Relaxed crystal structures

Hf2Mn12P7 (P-6), relaxed in r2SCAN:
{"group": "P-6", "cell": {"a": 9.4, "c": 3.524}, "sites": [["Hf", "1a", 0, 0, 0], ["Hf", "1d", "1/3", "2/3", 0.5], ["Mn", "3j", 0.0982, 0.3831, 0], ["Mn", "3j", 0.3855, 0.2197, 0], ["Mn", "3k", 0.0552, 0.7673, 0.5], ["Mn", "3k", 0.5325, 0.1071, 0.5], ["P", "1e", "2/3", "1/3", 0], ["P", "3j", 0.0895, 0.6217, 0], ["P", "3k", 0.2421, 0.0445, 0.5]]}

Mn3FeP4 (Pm), relaxed in r2SCAN:
{"group": "Pm", "cell": {"a": 5.198, "b": 3.183, "c": 5.83, "beta": 90.17}, "sites": [["Mn", "1a", 0, 0, 0], ["Mn", "1a", 0.4984, 0, 0.0947], ["Mn", "1b", 0.0085, 0.5, 0.6057], ["Fe", "1b", 0.5082, 0.5, 0.4905], ["P", "1a", 0.3099, 0, 0.7199], ["P", "1a", 0.8126, 0, 0.3755], ["P", "1b", 0.1856, 0.5, 0.2356], ["P", "1b", 0.6943, 0.5, 0.8642]]}

Sm2Mn12P7 (P-6), relaxed in r2SCAN:
{"group": "P-6", "cell": {"a": 9.708, "c": 3.717}, "sites": [["Sm", "1a", 0, 0, 0], ["Sm", "1d", "1/3", "2/3", 0.5], ["Mn", "3j", 0.0978, 0.3821, 0], ["Mn", "3j", 0.3929, 0.217, 0], ["Mn", "3k", 0.05, 0.7635, 0.5], ["Mn", "3k", 0.5377, 0.106, 0.5], ["P", "1e", "2/3", "1/3", 0], ["P", "3j", 0.0805, 0.6213, 0], ["P", "3k", 0.2518, 0.0447, 0.5]]}

Th2Mn12P7 (P-6), relaxed in r2SCAN:
{"group": "P-6", "cell": {"a": 9.726, "c": 3.733}, "sites": [["Th", "1a", 0, 0, 0], ["Th", "1d", "1/3", "2/3", 0.5], ["Mn", "3j", 0.0978, 0.3822, 0], ["Mn", "3j", 0.3926, 0.216, 0], ["Mn", "3k", 0.0486, 0.7623, 0.5], ["Mn", "3k", 0.5393, 0.1077, 0.5], ["P", "1e", "2/3", "1/3", 0], ["P", "3j", 0.0768, 0.6207, 0], ["P", "3k", 0.2548, 0.0442, 0.5]]}

Mn3CoP4 (Pm), relaxed in r2SCAN:
{"group": "Pm", "cell": {"a": 5.173, "b": 3.235, "c": 5.778, "beta": 90.59}, "sites": [["Mn", "1a", 0, 0, 0], ["Mn", "1a", 0.4899, 0, 0.9027], ["Mn", "1b", 0.0003, 0.5, 0.3937], ["Co", "1b", 0.501, 0.5, 0.5022], ["P", "1a", 0.3122, 0, 0.2837], ["P", "1a", 0.7993, 0, 0.6231], ["P", "1b", 0.1883, 0.5, 0.7672], ["P", "1b", 0.6842, 0.5, 0.1345]]}

ScMn4P2 (P42/mnm), relaxed in r2SCAN:
{"group": "P4_2/mnm", "cell": {"a": 7.14, "c": 3.716}, "sites": [["Sc", "2a", 0, 0, 0], ["Mn", "8i", 0.1577, 0.5899, 0], ["P", "4f", 0.2938, 0.2938, 0]]}

HfMn4P2 (P42/mnm), relaxed in r2SCAN:
{"group": "P4_2/mnm", "cell": {"a": 6.945, "c": 3.737}, "sites": [["Hf", "2a", 0, 0, 0], ["Mn", "8i", 0.1561, 0.5903, 0], ["P", "4f", 0.2892, 0.2892, 0]]}
